Relaxed surfaces of HfN4Si2 (P-3m1)

Miller indices refer to the conventional cell with roughly a = 3.0 Å, c = 9.8 Å. A slab's termination, or an adsorbate's site, needn't be the most stable one. Unless it was free, the lattice is the bulk crystal's, which may come from another functional.

A (0001) slab (2 Hf, 8 N and 4 Si atoms), relaxed in r2SCAN+rVV10:
14
Lattice="3.0289 0 0 -1.5144 2.6231 0 0 0 31.4298" pbc="T T F"
N 0 1.749 7.498
Si 1.514 0.874 7.963
N 1.514 0.874 9.702
Hf 0 0 10.915
N 0 1.749 12.129
Si 0 1.749 13.868
N 1.514 0.874 14.325
N 0 1.749 17.105
Si 1.514 0.874 17.562
N 1.514 0.874 19.301
Hf 0 0 20.514
N 0 1.749 21.728
Si 0 1.749 23.467
N 1.514 0.874 23.932

A (0001) slab (3 Hf, 12 N and 6 Si atoms), relaxed in r2SCAN+rVV10 with the first 7 atoms held:
21
Lattice="3.0289 0 0 -1.5144 2.6231 0 0 0 41.0328" pbc="T T F"
N 0 1.749 17.103
Si 1.514 0.874 17.561
N 1.514 0.874 19.3
Hf 0 0 20.516
N 0 1.749 21.732
Si 0 1.749 23.471
N 1.514 0.874 23.93
N 0 1.749 7.498
Si 1.514 0.874 7.963
N 1.514 0.874 9.702
Hf 0 0 10.915
N 0 1.749 12.129
Si 0 1.749 13.868
N 1.514 0.874 14.325
N 0 1.749 26.708
Si 1.514 0.874 27.165
N 1.514 0.874 28.904
Hf 0 0 30.117
N 0 1.749 31.331
Si 0 1.749 33.07
N 1.514 0.874 33.535
